Relaxed structures from a DFT study of P substituting for Sc at the coincidence interface of Al3Sc(111) with N-terminated WC-type TaN(0001)

They can include metastable forms and reference structures, such as a clean host or a free molecule. Learned potentials proposed many of the starting structures, and made any amorphous part.

A periodic cell (Al54N48PSc17Ta36), relaxed in r2SCAN with the first 36 atoms held:
156
Lattice="8.6688 5.0049 0 -8.6688 5.0049 0 -2.8896 1.6683 22.9648" pbc="T T T"
Ta -2.89 1.668 19.296
Ta -7.229 4.173 19.303
Ta -4.33 4.173 19.303
Ta -1.45 4.173 19.303
Ta 1.45 4.173 19.303
Ta -8.669 6.667 19.303
Ta -5.779 6.673 19.296
Ta -2.89 6.667 19.303
Ta 0 6.673 19.296
Ta 2.89 6.667 19.303
Ta -4.339 9.178 19.303
Ta -1.44 9.178 19.303
N -5.779 3.336 20.667
N -2.89 3.285 20.737
N 0 3.336 20.667
N -10.158 5.864 20.737
N -7.18 5.864 20.737
N -4.378 5.864 20.737
N -1.401 5.864 20.737
N 1.401 5.864 20.737
N 4.379 5.864 20.737
N -5.779 8.29 20.737
N -2.89 8.341 20.667
N 0 8.29 20.737
Al -4.363 2.518 21.874
Al -1.417 2.518 21.874
Al -5.779 4.972 21.874
Al 0 4.972 21.874
Al -7.252 7.523 21.874
Al -4.307 7.523 21.874
Al -1.473 7.523 21.874
Al 1.473 7.523 21.874
Al -2.89 9.977 21.874
Sc -8.669 5.004 22.115
Sc -2.89 5.004 22.115
Sc 2.89 5.004 22.115
Sc -2.89 1.675 1.314
Sc -5.776 6.674 1.311
Sc -0.006 6.676 1.31
Al 0.002 1.637 1.419
Al -7.256 4.189 1.416
Al -4.314 4.187 1.421
Al -1.468 4.188 1.418
Al 1.471 4.187 1.42
Al 4.309 4.192 1.423
Al 2.886 6.641 1.418
Al -2.89 6.652 1.42
Al -1.425 9.195 1.427
Al -4.326 2.501 3.741
Al -1.453 2.502 3.742
Al 1.459 2.499 3.736
Al -5.78 5.02 3.743
Sc -2.891 5.015 3.746
Al -0.002 5.018 3.744
Al -4.338 7.514 3.746
Al -1.445 7.513 3.748
Al 1.427 7.504 3.731
Sc -8.67 5.009 3.764
Sc 2.886 5.01 3.765
Al 5.777 5.021 3.759
Al -1.456 0.841 6.125
Al -2.892 3.335 6.067
Sc 0.025 3.327 6.111
Al 2.903 3.336 6.108
Al -7.222 5.847 6.106
Al -4.342 5.849 6.106
Al -1.447 5.847 6.114
Al 1.436 5.845 6.105
Al 4.342 5.843 6.123
Al -0.02 8.341 6.109
Sc 2.855 8.329 6.102
Sc -2.891 8.341 6.156
Al -4.537 4.188 8.326
Al -1.253 4.196 8.359
Sc -2.893 1.739 8.506
Al -0.01 1.703 8.521
Al -7.247 4.192 8.498
Al 1.467 4.191 8.498
Al 4.367 4.18 8.509
Sc -5.825 6.72 8.48
Sc 0.044 6.721 8.481
Al 2.895 6.702 8.517
Al -1.479 9.187 8.507
Al -2.888 6.659 8.587
P -2.92 4.525 9.907
Sc -8.675 5.018 10.797
Sc 2.898 5.018 10.795
Al 1.482 2.491 10.928
Al 5.779 5.051 10.938
Al 1.409 7.496 10.925
Al -4.223 2.529 10.993
Al -1.555 2.529 10.991
Al -5.678 5.099 10.96
Al -0.095 5.1 10.961
Al -4.349 7.4 10.962
Al -1.429 7.399 10.962
N -5.753 3.354 11.954
N -0.024 3.354 11.956
N -2.889 8.328 11.985
N 4.371 5.849 12.111
N -7.191 5.864 12.091
N 1.415 5.864 12.092
N -5.781 8.309 12.095
N 0.003 8.309 12.094
N -1.48 10.854 12.111
N -2.888 3.25 12.227
N -4.377 5.868 12.163
N -1.401 5.866 12.16
Ta -7.22 4.178 13.491
Ta -4.317 4.178 13.498
Ta -1.461 4.178 13.497
Ta 1.442 4.178 13.492
Ta -8.672 6.671 13.497
Ta -5.789 6.68 13.532
Ta -2.889 6.652 13.488
Ta 0.011 6.68 13.531
Ta 2.895 6.671 13.497
Ta -4.339 9.167 13.501
Ta -1.439 9.166 13.501
Ta 5.78 6.647 13.558
N -5.776 3.338 14.951
N -2.889 3.335 14.973
N -0.002 3.338 14.952
N -7.232 5.834 14.962
N -4.333 5.837 14.962
N -1.446 5.837 14.962
N 1.454 5.834 14.962
N 4.323 5.829 14.971
N -2.889 8.335 14.954
N -5.782 8.35 14.964
N 0.003 8.35 14.963
N -1.432 10.834 14.971
Ta -7.222 4.17 16.401
Ta -4.335 4.17 16.402
Ta -1.444 4.17 16.402
Ta 1.444 4.17 16.401
Ta -8.668 6.673 16.402
Ta -5.78 6.673 16.409
Ta -2.889 6.672 16.4
Ta 0.002 6.673 16.409
Ta 2.889 6.673 16.402
Ta 5.779 6.67 16.417
Ta -4.334 9.173 16.403
Ta -1.444 9.173 16.403
N -5.779 3.336 17.848
N 0.001 3.336 17.848
N -2.889 8.34 17.848
N -2.889 3.339 17.854
N -7.227 5.837 17.852
N -4.332 5.837 17.852
N -1.447 5.837 17.853
N 1.448 5.836 17.852
N 4.33 5.835 17.854
N -5.78 8.344 17.853
N 0.001 8.344 17.853
N -1.44 10.84 17.854

A periodic cell (Al54N48PSc17Ta36), relaxed in r2SCAN with the first 36 atoms held:
156
Lattice="8.6688 5.0049 0 -8.6688 5.0049 0 -2.8896 1.6683 22.9648" pbc="T T T"
Ta -2.89 1.668 19.296
Ta -7.229 4.173 19.303
Ta -4.33 4.173 19.303
Ta -1.45 4.173 19.303
Ta 1.45 4.173 19.303
Ta -8.669 6.667 19.303
Ta -5.779 6.673 19.296
Ta -2.89 6.667 19.303
Ta 0 6.673 19.296
Ta 2.89 6.667 19.303
Ta -4.339 9.178 19.303
Ta -1.44 9.178 19.303
N -5.779 3.336 20.667
N -2.89 3.285 20.737
N 0 3.336 20.667
N -10.158 5.864 20.737
N -7.18 5.864 20.737
N -4.378 5.864 20.737
N -1.401 5.864 20.737
N 1.401 5.864 20.737
N 4.379 5.864 20.737
N -5.779 8.29 20.737
N -2.89 8.341 20.667
N 0 8.29 20.737
Al -4.363 2.518 21.874
Al -1.417 2.518 21.874
Al -5.779 4.972 21.874
Al 0 4.972 21.874
Al -7.252 7.523 21.874
Al -4.307 7.523 21.874
Al -1.473 7.523 21.874
Al 1.473 7.523 21.874
Al -2.89 9.977 21.874
Sc -8.669 5.004 22.115
Sc -2.89 5.004 22.115
Sc 2.89 5.004 22.115
Sc -5.78 6.67 1.323
Sc -0.001 6.669 1.317
Sc 5.777 6.67 1.318
Al -0.001 1.639 1.432
Al -4.316 4.179 1.436
Al -1.469 4.181 1.431
Al 1.463 4.18 1.436
Al 4.312 4.181 1.432
Al -2.89 6.644 1.432
Al 2.89 6.644 1.431
Al -1.425 9.186 1.433
Al 1.422 9.186 1.432
Al -1.454 2.493 3.765
Al 1.449 2.497 3.777
Al -5.78 5.007 3.778
Sc -2.888 5 3.772
Al 0.001 5.014 3.767
Sc 2.89 5.003 3.772
Al 5.779 5.013 3.767
Al -4.338 7.501 3.776
Al -1.433 7.497 3.766
Al 1.435 7.499 3.764
Al 4.345 7.498 3.766
Sc -0.002 10.005 3.771
Al -1.442 0.843 6.13
Al -2.9 3.327 6.128
Al -1.445 5.848 6.13
Al 1.434 5.828 6.128
Al 4.347 5.828 6.128
Al 0.013 8.332 6.128
Sc -0.021 3.347 6.164
Al 2.89 3.28 6.179
Al -7.176 5.862 6.181
Al -4.38 5.863 6.181
Sc 2.892 8.313 6.163
Sc -2.865 8.352 6.161
Sc -2.885 1.666 8.481
Al 0.092 1.685 8.515
Al 1.478 4.082 8.513
Al 4.305 4.083 8.514
Al -7.161 4.241 8.515
Al -4.389 4.241 8.512
Al -1.418 4.156 8.528
Al -2.979 6.688 8.514
Sc 0.003 6.673 8.483
Al 2.892 6.702 8.528
Al -1.467 9.16 8.525
P -5.778 6.675 9.16
Sc -2.867 4.994 10.771
Sc 2.891 5.029 10.771
Sc -0.02 9.998 10.77
Al -4.285 2.483 10.905
Al -1.485 2.472 10.905
Al 1.415 2.521 10.95
Al -5.778 4.971 10.95
Al 0.007 5.058 10.905
Al 5.775 5.057 10.905
Al -4.302 7.526 10.948
Al -1.401 7.477 10.905
Al 1.399 7.487 10.904
N -0.014 3.347 12.034
N 2.891 8.325 12.034
N -2.873 8.352 12.034
N -2.889 3.299 12.112
N -10.146 5.861 12.112
N -7.186 5.861 12.071
N -4.37 5.862 12.071
N -1.41 5.861 12.112
N 1.411 5.859 12.112
N 4.37 5.859 12.111
N -5.778 8.3 12.071
N 0.002 8.303 12.112
Ta -2.889 1.669 13.522
Ta -7.226 4.173 13.498
Ta -4.331 4.173 13.498
Ta -1.448 4.174 13.502
Ta 1.448 4.173 13.498
Ta -8.668 6.671 13.497
Ta -5.778 6.674 13.505
Ta -2.889 6.671 13.497
Ta 0.001 6.674 13.522
Ta 2.89 6.669 13.501
Ta -4.336 9.178 13.497
Ta -1.44 9.179 13.502
N -5.779 3.337 14.95
N -2.89 3.343 14.958
N 0 3.337 14.95
N -10.108 5.837 14.958
N -7.226 5.838 14.952
N -4.332 5.838 14.952
N -1.45 5.837 14.958
N 1.45 5.836 14.959
N 4.33 5.836 14.958
N -5.779 8.345 14.952
N -2.889 8.342 14.95
N 0.001 8.348 14.959
Ta -2.889 1.668 16.406
Ta -7.223 4.171 16.401
Ta -4.335 4.171 16.401
Ta -1.445 4.171 16.402
Ta 1.445 4.17 16.401
Ta -8.668 6.674 16.401
Ta -5.779 6.673 16.402
Ta -2.89 6.674 16.401
Ta 0 6.673 16.406
Ta 2.89 6.673 16.402
Ta -4.334 9.175 16.401
Ta -1.445 9.176 16.402
N -5.779 3.337 17.845
N -2.89 3.34 17.85
N 0.001 3.336 17.845
N -7.226 5.838 17.849
N -4.332 5.838 17.849
N -5.779 8.344 17.849
N -2.89 8.341 17.845
N -10.111 5.837 17.85
N -1.448 5.838 17.85
N 1.448 5.837 17.85
N 4.332 5.837 17.85
N 0.001 8.345 17.85

A slab (Al54N48PSc17Ta36), relaxed in r2SCAN with the first 36 atoms held:
156
Lattice="8.6688 5.0049 0 -8.6688 5.0049 0 0 0 34.59" pbc="T T F"
Ta 0 1.662 13.432
Ta -7.229 4.173 13.432
Ta -4.33 4.173 13.432
Ta -1.45 4.173 13.432
Ta 1.45 4.173 13.432
Ta 4.33 4.173 13.432
Ta 7.229 4.173 13.432
Ta -5.779 6.672 13.426
Ta -2.89 6.667 13.432
Ta 0 6.672 13.426
Ta 2.89 6.667 13.432
Ta 5.779 6.672 13.426
N -5.779 3.336 14.796
N 0 3.336 14.796
N 5.779 3.336 14.796
N -1.489 0.859 14.867
N 1.489 0.859 14.867
N -2.89 3.285 14.867
N 2.89 3.285 14.867
N -4.378 5.864 14.867
N -1.401 5.864 14.867
N 1.401 5.864 14.867
N 4.379 5.864 14.867
N 0 8.29 14.867
Al -4.363 2.518 16.003
Al -1.417 2.518 16.003
Al 1.417 2.518 16.003
Al 4.362 2.518 16.003
Al -5.779 4.972 16.003
Al 0 4.972 16.003
Al 5.779 4.972 16.003
Al -1.473 7.523 16.003
Al 1.473 7.523 16.003
Sc 0 -0.001 16.244
Sc -2.89 5.004 16.244
Sc 2.89 5.004 16.244
N -1.449 0.842 6.499
N 1.442 0.842 6.499
N -5.783 3.344 6.499
N -2.893 3.344 6.499
N -0.004 3.344 6.499
N 2.886 3.344 6.499
N 5.776 3.344 6.499
N -4.338 5.847 6.499
N -1.448 5.847 6.499
N 1.441 5.847 6.499
N 4.331 5.847 6.499
N -0.004 8.349 6.499
Ta -2.889 1.667 7.559
Ta 0.001 1.667 7.557
Ta -4.333 4.169 7.557
Ta -1.444 4.169 7.557
Ta 1.446 4.169 7.557
Ta 4.335 4.169 7.557
Ta -5.778 6.672 7.559
Ta -2.889 6.672 7.557
Ta 0.001 6.672 7.559
Ta 2.891 6.672 7.557
Ta -1.444 9.174 7.557
Ta 1.446 9.174 7.557
N -2.889 3.334 9.135
N 0.001 3.334 9.134
N 2.891 3.334 9.135
N -7.223 5.837 9.135
N -4.333 5.837 9.135
N -1.444 5.837 9.135
N 1.446 5.837 9.135
N 4.335 5.837 9.135
N 7.225 5.837 9.135
N -2.888 8.339 9.134
N 0.001 8.339 9.135
N 2.891 8.339 9.134
Ta -2.89 1.667 10.535
Ta 0 1.668 10.534
Ta 2.89 1.667 10.535
Ta -7.224 4.17 10.534
Ta -4.334 4.17 10.534
Ta -1.445 4.17 10.534
Ta 1.445 4.17 10.534
Ta 4.335 4.17 10.534
Ta 7.224 4.17 10.534
Ta -2.889 6.673 10.534
Ta 0 6.672 10.535
Ta 2.89 6.673 10.534
N -1.442 0.832 11.996
N -5.779 3.336 11.99
N -2.89 3.338 11.995
N 0 3.336 11.99
N 2.89 3.338 11.996
N 5.779 3.336 11.99
N -7.226 5.837 11.995
N -4.332 5.837 11.995
N -1.447 5.837 11.996
N 1.448 5.837 11.996
N 4.332 5.837 11.995
N 0 8.343 11.996
Sc 0 3.335 18.413
Sc -2.888 8.338 18.413
Sc 2.89 8.34 18.417
Al -1.467 0.846 18.53
Al -2.89 3.302 18.523
Al 2.89 3.3 18.526
Al -4.356 5.85 18.537
Al -7.2 5.851 18.534
Al -1.421 5.852 18.527
Al 1.419 5.855 18.525
Al 4.363 5.855 18.523
Al 0 8.309 18.524
Al -0.003 1.671 20.863
Al -4.34 4.165 20.869
Al -1.443 4.164 20.853
Al 1.436 4.163 20.853
Al 4.341 4.164 20.851
Sc -5.779 6.669 20.887
Al -2.887 6.676 20.863
Sc 0.002 6.674 20.866
Al 2.889 6.69 20.86
Sc 5.776 6.673 20.867
Al -1.449 9.169 20.853
Al 1.448 9.171 20.868
Al -4.353 2.514 23.238
Al -1.44 2.491 23.219
Al 1.438 2.508 23.227
Al 4.339 2.509 23.229
Sc -2.894 4.995 23.245
Al 0.003 4.995 23.214
Sc 2.888 5.008 23.204
Al 5.772 4.996 23.214
Al -1.452 7.496 23.219
Al 1.459 7.519 23.238
Sc 0 10.001 23.245
Al -5.781 5.008 23.28
Sc -0.026 3.337 25.542
Sc -2.869 8.344 25.542
Al -2.899 3.35 25.631
Al 2.887 3.337 25.643
Al -1.471 5.815 25.601
Al 1.472 5.811 25.603
Al 4.301 5.811 25.602
Al 7.245 5.813 25.603
Sc 2.886 8.342 25.623
Al 0.003 8.354 25.631
Al 1.448 0.886 25.69
Al -4.337 5.888 25.686
P -5.782 5.638 27.832
Al -0.057 1.634 27.94
Al 1.496 4.148 27.931
Al 4.279 4.148 27.925
Al -2.839 6.636 27.94
Sc -0.007 6.599 27.905
Sc 5.778 6.597 27.904
Al -4.176 3.95 28.133
Al -1.454 4.125 28.078
Al 2.888 6.566 28.105
Al 1.276 8.96 28.133
Al -1.45 9.126 28.086

A slab (Al54N48PSc17Ta36), relaxed in r2SCAN with the first 36 atoms held:
156
Lattice="8.6688 5.0049 0 -8.6688 5.0049 0 0 0 34.59" pbc="T T F"
Ta 0 1.662 13.432
Ta -7.229 4.173 13.432
Ta -4.33 4.173 13.432
Ta -1.45 4.173 13.432
Ta 1.45 4.173 13.432
Ta 4.33 4.173 13.432
Ta 7.229 4.173 13.432
Ta -5.779 6.672 13.426
Ta -2.89 6.667 13.432
Ta 0 6.672 13.426
Ta 2.89 6.667 13.432
Ta 5.779 6.672 13.426
N -5.779 3.336 14.796
N 0 3.336 14.796
N 5.779 3.336 14.796
N -1.489 0.859 14.867
N 1.489 0.859 14.867
N -2.89 3.285 14.867
N 2.89 3.285 14.867
N -4.378 5.864 14.867
N -1.401 5.864 14.867
N 1.401 5.864 14.867
N 4.379 5.864 14.867
N 0 8.29 14.867
Al -4.363 2.518 16.003
Al -1.417 2.518 16.003
Al 1.417 2.518 16.003
Al 4.362 2.518 16.003
Al -5.779 4.972 16.003
Al 0 4.972 16.003
Al 5.779 4.972 16.003
Al -1.473 7.523 16.003
Al 1.473 7.523 16.003
Sc 0 -0.001 16.244
Sc -2.89 5.004 16.244
Sc 2.89 5.004 16.244
N -1.448 0.842 6.499
N 1.441 0.842 6.499
N -5.783 3.344 6.499
N -2.893 3.344 6.499
N -0.004 3.344 6.499
N 2.886 3.343 6.499
N 5.776 3.344 6.499
N -4.338 5.847 6.499
N -1.448 5.847 6.499
N 1.441 5.847 6.499
N 4.331 5.847 6.499
N -0.004 8.348 6.499
Ta 0.001 1.667 7.557
Ta -7.223 4.169 7.557
Ta -4.333 4.169 7.557
Ta -1.444 4.169 7.557
Ta 1.446 4.169 7.557
Ta 4.335 4.169 7.557
Ta -5.778 6.672 7.559
Ta -2.889 6.672 7.557
Ta 0.001 6.672 7.559
Ta 2.891 6.672 7.557
Ta 5.78 6.672 7.559
Ta -1.444 9.174 7.557
N -2.889 3.335 9.134
N 0.001 3.334 9.134
N 2.891 3.335 9.134
N -7.223 5.837 9.134
N -4.333 5.837 9.134
N -1.444 5.837 9.134
N 1.446 5.837 9.134
N 4.335 5.837 9.134
N 7.225 5.837 9.134
N -2.889 8.339 9.134
N 0.001 8.339 9.134
N 2.891 8.339 9.134
Ta -2.89 1.668 10.534
Ta 0 1.668 10.534
Ta 2.89 1.667 10.534
Ta -7.224 4.17 10.534
Ta -4.335 4.17 10.534
Ta -1.445 4.17 10.534
Ta 1.445 4.17 10.534
Ta 4.335 4.17 10.534
Ta 7.224 4.17 10.534
Ta -2.889 6.673 10.534
Ta 0 6.673 10.534
Ta 2.89 6.673 10.534
N -1.442 0.832 11.995
N -5.779 3.336 11.99
N -2.889 3.338 11.995
N 0 3.336 11.99
N 2.89 3.338 11.996
N -7.226 5.837 11.995
N -4.332 5.837 11.995
N -1.447 5.837 11.995
N 1.448 5.837 11.996
N 4.332 5.837 11.995
N -2.889 8.341 11.99
N 0 8.343 11.995
Sc -5.779 3.337 18.418
Sc 0.002 3.336 18.424
Sc 5.78 3.337 18.418
Al -1.467 0.85 18.526
Al 1.469 0.851 18.529
Al -2.889 3.306 18.522
Al 2.889 3.306 18.529
Al -4.358 5.855 18.527
Al -1.421 5.854 18.53
Al 1.422 5.853 18.533
Al 4.361 5.857 18.521
Al 0 8.308 18.522
Sc 5.773 6.673 20.849
Al 0 1.68 20.869
Al -7.213 4.17 20.863
Al -4.337 4.165 20.863
Al -1.438 4.168 20.87
Al 1.433 4.165 20.884
Al 4.332 4.168 20.858
Al 7.214 4.176 20.861
Sc -5.776 6.671 20.87
Al -2.887 6.687 20.863
Sc -0.003 6.681 20.873
Al 2.885 6.681 20.861
Al -4.326 2.509 23.226
Al 4.326 2.519 23.25
Sc -2.897 5.038 23.219
Sc 2.897 5.017 23.229
Al 5.781 5.016 23.222
Sc 0.018 9.995 23.218
Al -1.393 2.535 23.251
Al 1.403 2.522 23.298
Al -5.78 5.01 23.257
Al -0.008 4.965 23.307
Al -1.446 7.511 23.253
Al 1.453 7.503 23.25
Al -2.932 3.404 25.54
Al 7.234 5.769 25.528
Al 1.394 0.923 25.65
Sc -5.762 3.339 25.594
Al 2.815 3.36 25.641
Sc 5.771 3.363 25.589
Al -1.405 5.778 25.649
Al 1.421 5.783 25.643
Al 4.285 5.82 25.617
Al -4.275 5.837 25.658
Al 0.017 8.409 25.661
P -0.754 2.879 26.405
Sc -2.853 1.697 27.852
Al 4.283 4.198 28.045
Sc -5.744 6.673 27.955
Sc 0.013 6.718 27.961
Al 1.393 4.15 28.052
Al -7.216 4.199 28.077
Al -4.283 4.206 28.085
Al 7.269 4.203 28.093
Al 2.885 6.642 28.056
Al -2.87 6.69 28.088
Al 0.038 1.62 28.413
Al -1.477 4.241 28.373
